Relaxed surfaces of Ta2Sb (P4/nmm)

Miller indices refer to the conventional cell with roughly a = 3.3 Å, c = 10.3 Å. A slab's termination, or an adsorbate's site, needn't be the most stable one. Unless it was free, the lattice is the bulk crystal's, which may come from another functional.

A (001) slab (4 Sb and 8 Ta atoms), relaxed in r2SCAN+rVV10:
12
Lattice="3.4486 0 0 0 3.4486 0 0 0 33.0957" pbc="T T F"
Sb 0.862 0.862 7.458
Ta 2.586 2.586 8.98
Ta 0.862 0.862 10.487
Ta 2.586 2.586 12.062
Ta 0.862 0.862 13.59
Sb 2.586 2.586 15.088
Sb 0.862 0.862 18.007
Ta 2.586 2.586 19.506
Ta 0.862 0.862 21.034
Ta 2.586 2.586 22.609
Ta 0.862 0.862 24.116
Sb 2.586 2.586 25.638

A (213) slab (16 Sb and 32 Ta atoms), relaxed in r2SCAN+rVV10:
48
Lattice="7.7112 0 0 -1.5422 11.5357 0 0 0 26.2775" pbc="T T F"
Sb 6.837 4.045 7.237
Ta 4.264 2.905 7.845
Ta 1.931 1.363 7.917
Sb 5.726 11.204 7.902
Sb 3.518 5.375 8.911
Ta 1.234 3.715 9.011
Ta 4.274 0.333 9.115
Ta 0.454 10.309 9.074
Ta 6.526 2.066 9.194
Sb 2.843 9.036 9.617
Sb 0.353 6.07 10.329
Ta 5.772 4.416 10.37
Ta 1.164 0.926 10.477
Ta 3.49 2.682 10.467
Ta 4.96 10.611 10.514
Sb -0.408 9.587 11.599
Ta 2.702 5.093 11.726
Ta 1.94 11.226 11.731
Ta 0.372 3.32 11.764
Sb 5.012 6.753 11.817
Ta 5.781 1.524 11.853
Ta 2.696 2.202 13.142
Ta 5.015 3.984 13.135
Ta -0.375 5.782 13.115
Sb 1.974 7.477 13.109
Ta 0.375 0.404 13.162
Sb 4.195 10.245 13.169
Ta 1.93 4.662 14.424
Ta -0.372 2.865 14.514
Ta 4.229 6.495 14.547
Sb 1.157 10.969 14.461
Ta 5.009 1.093 14.551
Sb 6.577 8.134 14.678
Ta 4.221 3.504 15.811
Ta 6.547 5.26 15.801
Ta 1.209 7.111 15.764
Sb 7.358 0.116 15.948
Ta 1.939 1.769 15.907
Sb 3.326 8.686 16.66
Ta 1.185 4.119 17.083
Ta 3.438 5.853 17.163
Ta 5.715 7.412 17.203
Ta 6.477 2.471 17.267
Sb 4.193 0.811 17.367
Ta 3.447 3.281 18.433
Ta 5.781 4.822 18.361
Sb 0.443 6.518 18.376
Sb 0.874 2.14 19.04

A (112) slab (10 Sb and 20 Ta atoms), relaxed in r2SCAN+rVV10:
30
Lattice="4.877 0 0 0 11.6383 0 0 0 26.953" pbc="T T F"
Sb 0 5.755 6.98
Ta 2.439 6.248 8.255
Ta 0 7.559 9.119
Sb 2.439 3.728 9.439
Ta 2.439 8.773 9.743
Sb 2.439 11.563 10.079
Ta 0 5.006 10.16
Ta 0 10.219 10.368
Ta 2.439 6.372 11.05
Sb 0 2.563 11.671
Ta 0 7.826 11.828
Ta 2.439 3.861 12.343
Ta 2.439 9.359 12.425
Ta 0 5.289 13.099
Sb 0 10.65 13.112
Sb 2.439 1.387 13.841
Ta 2.439 6.747 13.854
Ta 0 2.677 14.528
Ta 0 8.176 14.61
Ta 2.439 4.21 15.125
Sb 2.439 9.473 15.282
Ta 0 5.664 15.903
Ta 2.439 1.817 16.585
Ta 2.439 7.03 16.793
Sb 0 0.473 16.874
Ta 0 3.263 17.21
Sb 0 8.308 17.514
Ta 2.439 4.477 17.834
Ta 0 5.788 18.698
Sb 2.439 6.281 19.973

A (212) slab (14 Sb and 28 Ta atoms), relaxed in r2SCAN+rVV10:
42
Lattice="7.7112 0 0 1.5422 11.0081 0 0 0 24.9638" pbc="T T F"
Sb 5.25 5.307 7.549
Sb 5.707 0.826 7.562
Ta 0.356 2.503 7.832
Ta 2.702 4.021 7.94
Ta 1.981 10.78 8.606
Ta 2.72 1.313 8.855
Sb 4.375 9.44 8.958
Ta 4.979 3.026 9.18
Ta 7.391 4.694 9.219
Sb 1.964 6.334 9.316
Ta 6.498 10.868 10.067
Ta 7.326 1.696 10.291
Ta 1.937 3.455 10.503
Ta 4.234 5.21 10.638
Sb 6.547 6.81 10.9
Sb 8.837 9.674 10.989
Ta 1.934 0.289 11.357
Ta 4.228 2.082 11.702
Ta 6.548 3.893 11.863
Ta 1.175 5.725 12.086
Sb 3.525 7.383 12.32
Sb 5.729 10.107 12.644
Ta 6.536 0.757 12.878
Ta 1.163 2.589 13.101
Ta 3.483 4.4 13.262
Ta 5.777 6.193 13.607
Sb 8.128 7.816 13.975
Sb 2.707 10.68 14.064
Ta 3.477 1.272 14.326
Ta 5.774 3.027 14.46
Ta 8.097 4.786 14.673
Ta 2.755 6.622 14.897
Sb 5.748 0.148 15.648
Ta 0.321 1.788 15.745
Ta 2.732 3.457 15.784
Sb 4.878 8.05 16.006
Ta 4.992 5.169 16.109
Ta 7.273 6.71 16.358
Ta 5.009 2.461 17.024
Ta 7.355 3.979 17.132
Sb 2.462 1.175 17.415
Sb 2.004 5.656 17.402

A (111) slab (10 Sb and 20 Ta atoms), relaxed in r2SCAN+rVV10:
30
Lattice="4.877 0 0 2.4385 10.8449 0 0 0 26.1196" pbc="T T F"
Sb 4.877 6.595 6.824
Ta 2.439 7.394 7.936
Sb 4.877 2.154 8.472
Ta 4.877 8.878 8.459
Ta 2.439 10.202 8.8
Ta 2.439 0.902 9.043
Sb 2.439 5.207 9.651
Ta 4.877 6.632 10.054
Ta 2.439 8.161 10.62
Ta 4.877 9.759 11.033
Ta 4.877 0.547 11.284
Sb 2.439 1.936 11.607
Sb 4.877 4.629 12.08
Ta 2.439 6.013 12.452
Ta 4.877 7.591 12.859
Ta 2.439 9.164 13.26
Ta 4.877 10.741 13.667
Sb 4.877 1.281 14.04
Sb 2.439 3.974 14.512
Ta 4.877 5.363 14.835
Ta 2.439 6.996 15.086
Ta 4.877 8.594 15.5
Ta 2.439 10.123 16.066
Sb 2.439 0.703 16.469
Ta 2.439 5.008 17.076
Ta 4.877 6.553 17.319
Sb 4.877 3.756 17.648
Ta 2.439 7.877 17.66
Ta 4.877 9.361 18.184
Sb 2.439 10.16 19.295

A (110) slab (10 Sb and 20 Ta atoms), relaxed in r2SCAN+rVV10:
30
Lattice="4.877 0 0 0 10.5671 0 0 0 24.654" pbc="T T F"
Sb 0 3.321 6.758
Sb 2.439 7.246 6.758
Ta 2.439 2.248 7.607
Ta 0 8.319 7.607
Ta 0 0.685 7.752
Ta 2.439 9.882 7.752
Sb 2.439 3.92 9.811
Sb 0 6.647 9.811
Ta 0 2.456 9.857
Ta 2.439 8.111 9.857
Ta 2.439 0.826 10.023
Ta 0 9.742 10.023
Ta 0 0.819 12.327
Ta 2.439 2.467 12.327
Sb 0 3.877 12.327
Sb 2.439 6.69 12.327
Ta 0 8.1 12.327
Ta 2.439 9.748 12.327
Ta 2.439 0.826 14.631
Ta 0 9.742 14.631
Ta 0 2.456 14.797
Sb 2.439 3.92 14.843
Sb 0 6.647 14.843
Ta 2.439 8.111 14.797
Ta 0 0.685 16.902
Ta 2.439 9.882 16.902
Ta 2.439 2.248 17.047
Ta 0 8.319 17.047
Sb 0 3.321 17.896
Sb 2.439 7.246 17.896
